Relaxed surfaces of SrCrF4 (I4/mcm)

Miller indices refer to the conventional cell with roughly a = 5.6 Å, c = 10.8 Å. A slab's termination, or an adsorbate's site, needn't be the most stable one. Unless it was free, the lattice is the bulk crystal's, which may come from another functional.

A (100) slab (8 Cr, 32 F and 8 Sr atoms, net moment 32 μB), relaxed in r2SCAN+rVV10:
48
Lattice="5.6532 0 0 0 10.833 0 0 0 25.8707" pbc="T T F"
F 1.664 1.351 7.794
F 3.989 4.065 7.794
F 3.989 6.768 7.794
F 1.664 9.482 7.794
Cr 2.687 0 8.679
Sr 0 2.708 8.728
Cr 2.966 5.417 8.679
Sr 0 8.125 8.728
F 3.799 1.357 9.609
F 1.854 4.06 9.609
F 1.854 6.773 9.609
F 3.799 9.476 9.609
F 0.961 1.377 10.58
F 4.692 4.039 10.58
F 4.692 6.794 10.58
F 0.961 9.456 10.58
Sr 2.827 2.708 11.492
Sr 2.827 8.125 11.492
Cr 5.635 0 11.563
Cr 0.019 5.417 11.563
F 4.627 1.366 12.534
F 1.027 4.05 12.534
F 1.027 6.783 12.534
F 4.627 9.467 12.534
F 1.8 1.366 13.337
F 3.853 4.05 13.337
F 3.853 6.783 13.337
F 1.8 9.467 13.337
Cr 2.808 0 14.307
Cr 2.845 5.417 14.307
Sr 0 2.708 14.379
Sr 0 8.125 14.379
F 3.788 1.377 15.291
F 1.865 4.039 15.291
F 1.865 6.794 15.291
F 3.788 9.456 15.291
F 0.973 1.357 16.261
F 4.68 4.06 16.261
F 4.68 6.773 16.261
F 0.973 9.476 16.261
Sr 2.827 2.708 17.143
Sr 2.827 8.125 17.143
Cr 5.514 0 17.192
Cr 0.139 5.417 17.192
F 4.491 1.351 18.076
F 1.162 4.065 18.076
F 1.162 6.768 18.076
F 4.491 9.482 18.076

A (112) slab (16 Cr, 64 F and 16 Sr atoms, net moment 64 μB), relaxed in r2SCAN+rVV10:
96
Lattice="7.9948 0 0 0 13.4637 0 0 0 27.5957" pbc="T T F"
F 6.008 3.083 7.852
F 5.967 9.815 7.852
F 7.118 6.679 8.035
F 4.856 13.411 8.035
F 4.211 6.321 8.081
F 7.763 13.053 8.081
F 2.229 3.661 8.501
F 1.75 10.393 8.501
Cr 5.886 5.427 8.812
Cr 6.088 12.159 8.812
Sr 4.129 2.053 8.915
Sr 0.012 2.341 8.885
Sr 7.845 8.785 8.915
Sr 3.967 9.073 8.885
Cr 2.564 5.585 9.033
Cr 1.416 12.317 9.033
F 1.92 0.751 9.154
F 2.059 7.483 9.154
F 7.382 4.537 9.746
F 4.593 11.269 9.746
F 4.53 4.381 9.827
F 7.444 11.113 9.827
F 6.142 1.423 10.224
F 5.832 8.155 10.224
F 1.949 5.242 10.86
F 2.03 11.974 10.86
F 3.445 2.22 11.306
F 0.643 2.325 11.269
F 0.535 8.951 11.306
F 3.336 9.057 11.269
F 5.94 5.969 11.911
F 6.035 12.701 11.911
Cr 1.998 1.188 12.122
Sr 7.959 4.571 12.138
Cr 1.981 7.92 12.122
Sr 4.015 11.302 12.138
Cr 6.038 1.172 12.163
Sr 3.972 4.503 12.203
Cr 5.936 7.904 12.163
Sr 0.008 11.235 12.203
F 5.995 3.106 12.467
F 5.979 9.838 12.467
F 0.563 0.111 12.922
F 3.416 6.843 12.922
F 3.361 0.075 12.975
F 0.618 6.807 12.975
F 1.96 3.78 13.42
F 2.019 10.512 13.42
F 5.957 0.954 14.112
F 6.017 7.686 14.112
F 4.561 4.623 14.611
F 7.358 4.659 14.557
F 4.616 11.391 14.557
F 7.413 11.354 14.611
F 1.998 1.628 15.066
F 1.981 8.36 15.066
Sr 7.969 0.231 15.33
Sr 4.005 6.963 15.33
Sr 3.961 0.164 15.394
Cr 5.995 3.546 15.41
Cr 2.041 3.562 15.369
Sr 0.018 6.895 15.394
Cr 1.939 10.293 15.369
Cr 5.979 10.278 15.41
F 2.037 5.497 15.621
F 1.942 12.229 15.621
F 7.442 2.514 16.227
F 4.532 9.246 16.227
F 4.64 2.409 16.263
F 7.334 9.141 16.263
F 6.028 6.223 16.672
F 5.947 12.955 16.672
F 2.145 3.311 17.309
F 1.834 10.043 17.309
F 0.533 0.353 17.705
F 3.446 7.085 17.705
F 3.384 0.197 17.786
F 0.595 6.929 17.786
F 5.918 3.983 18.379
F 6.057 10.715 18.379
Cr 5.413 5.881 18.499
Cr 6.561 12.613 18.499
Sr 4.01 2.393 18.647
Sr 0.132 2.681 18.617
Sr 7.964 9.125 18.647
Sr 3.848 9.412 18.617
Cr 2.091 6.039 18.721
Cr 1.889 12.771 18.721
F 6.227 1.073 19.031
F 5.748 7.805 19.031
F 0.859 4.787 19.498
F 3.766 5.145 19.452
F 3.12 11.519 19.498
F 0.213 11.876 19.452
F 2.01 1.651 19.68
F 1.969 8.382 19.68

A (001) slab (4 Cr, 16 F and 4 Sr atoms, net moment 16 μB), relaxed in r2SCAN+rVV10:
24
Lattice="5.6532 0 0 0 5.6532 0 0 0 26.233" pbc="T T F"
Cr 0 2.827 8.612
F 1.343 1.484 8.936
F 4.31 4.17 8.936
F 4.318 1.492 8.958
F 1.335 4.162 8.958
Sr 0 0 10.377
Sr 2.827 2.827 10.377
F 3.816 0.99 11.749
F 0.983 1.844 11.739
F 4.67 3.809 11.739
F 1.837 4.663 11.749
Cr 2.827 0 13.115
Cr 0 2.827 13.118
F 3.809 0.983 14.494
F 0.99 1.837 14.484
F 4.663 3.816 14.484
F 1.844 4.67 14.494
Sr 0 0 15.856
Sr 2.827 2.827 15.856
F 1.492 1.335 17.275
F 4.17 1.343 17.297
F 1.484 4.31 17.297
F 4.162 4.318 17.275
Cr 2.827 0 17.621

A (111) slab (12 Cr, 48 F and 12 Sr atoms, net moment 48 μB), relaxed in r2SCAN+rVV10:
72
Lattice="7.9948 0 0 -3.9974 11.547 0 0 0 26.6507" pbc="T T F"
F 5.834 5.807 7.566
Sr -0.378 7.255 7.986
F 0.79 2.985 8.109
F 3.722 3.176 8.107
F 1.367 8.69 8.631
Cr 2.106 4.244 8.679
F -1.998 11.53 8.702
Cr 5.329 4.289 8.792
F 0.697 5.543 9.129
F 3.477 5.505 9.218
Sr 0.068 1.183 9.535
F 5.915 2.558 9.503
F 2.054 11.25 9.489
Sr 3.951 1.009 9.554
F -1.009 8.022 10.054
F 6.06 5.267 10.315
F 4.28 8.514 10.294
Cr 1.942 9.462 10.351
F 2.096 2.324 10.522
Cr -2.125 9.563 10.575
F -0.491 10.598 10.968
F -3.259 11.03 11.116
F 1.851 7.715 11.268
Sr 3.962 6.373 11.434
Sr -0.016 6.208 11.503
F 2.012 4.815 11.573
F 4.589 1.671 11.866
F -0.594 1.768 11.878
F 2.095 10.28 12.177
Cr 5.961 2.995 12.341
Cr 2.071 3.028 12.363
F -2.005 7.268 12.512
F 4.562 4.282 12.798
F -0.653 4.285 12.855
F 2.053 1.251 13.194
Sr 0.035 11.243 13.288
Sr 3.962 11.398 13.362
F -2.053 9.842 13.457
F 0.653 6.808 13.796
F 3.433 6.811 13.852
F 2.005 3.825 14.138
Cr -2.071 8.065 14.288
Cr 2.034 8.098 14.31
F 5.9 0.813 14.474
F 0.594 9.325 14.772
F 3.405 9.422 14.785
Sr 0.016 4.885 15.148
F -2.012 6.279 15.078
Sr 4.033 4.72 15.217
F 6.144 3.378 15.383
F 3.259 0.063 15.535
F 0.491 0.495 15.683
Cr 2.125 1.53 16.075
F -2.096 8.77 16.129
Cr 6.052 1.631 16.3
F 1.935 5.826 16.336
F 3.715 2.579 16.357
F 1.009 3.071 16.597
F 2.079 8.536 17.148
Sr -0.068 9.911 17.116
Sr 4.044 10.084 17.096
F 1.943 11.391 17.162
F 4.518 5.588 17.433
F -0.697 5.551 17.522
Cr 2.666 6.804 17.859
F -2 11.11 17.949
F 6.628 2.404 18.02
Cr -2.106 6.85 17.972
F 4.273 7.917 18.544
F -0.79 8.108 18.542
Sr 0.378 3.838 18.665
F 2.161 5.286 19.085

A (100) slab (12 Cr, 48 F and 12 Sr atoms, net moment 48 μB), relaxed in r2SCAN+rVV10 with the first 24 atoms held:
72
Lattice="5.6532 0 0 0 10.833 0 0 0 31.5239" pbc="T T F"
F 1.831 1.365 13.353
F 3.822 4.052 13.353
F 3.822 6.781 13.353
F 1.831 9.468 13.353
Cr 2.827 0 14.349
Sr 0 2.708 14.349
Cr 2.827 5.417 14.349
Sr 0 8.125 14.349
F 3.822 1.365 15.344
F 1.831 4.052 15.344
F 1.831 6.781 15.344
F 3.822 9.468 15.344
F 0.995 1.365 16.18
F 4.658 4.052 16.18
F 4.658 6.781 16.18
F 0.995 9.468 16.18
Cr 0 0 17.175
Sr 2.827 2.708 17.175
Cr 0 5.417 17.175
Sr 2.827 8.125 17.175
F 4.658 1.365 18.171
F 0.995 4.052 18.171
F 0.995 6.781 18.171
F 4.658 9.468 18.171
F 1.665 1.35 7.796
F 3.988 4.067 7.796
F 3.988 6.766 7.796
F 1.665 9.483 7.796
Cr 2.688 0 8.682
Sr 0 2.708 8.728
Cr 2.966 5.417 8.682
Sr 0 8.125 8.728
F 3.801 1.357 9.611
F 1.852 4.06 9.611
F 1.852 6.773 9.611
F 3.801 9.476 9.611
F 0.965 1.379 10.58
F 4.689 4.038 10.58
F 4.689 6.795 10.58
F 0.965 9.454 10.58
Sr 2.827 2.708 11.496
Sr 2.827 8.125 11.496
Cr 5.638 0 11.559
Cr 0.015 5.417 11.559
F 4.631 1.366 12.526
F 1.022 4.05 12.526
F 1.022 6.783 12.526
F 4.631 9.467 12.526
F 1.804 1.366 18.998
F 3.849 4.05 18.998
F 3.849 6.783 18.998
F 1.804 9.467 18.998
Cr 2.811 0 19.965
Sr 0 2.708 20.028
Cr 2.842 5.417 19.965
Sr 0 8.125 20.028
F 3.791 1.379 20.944
F 1.862 4.038 20.944
F 1.862 6.795 20.944
F 3.791 9.454 20.944
F 0.975 1.357 21.913
F 4.678 4.06 21.913
F 4.678 6.773 21.913
F 0.975 9.476 21.913
Cr 5.514 0 22.841
Sr 2.827 2.708 22.796
Cr 0.139 5.417 22.841
Sr 2.827 8.125 22.796
F 4.492 1.35 23.728
F 1.161 4.067 23.728
F 1.161 6.766 23.728
F 4.492 9.483 23.728
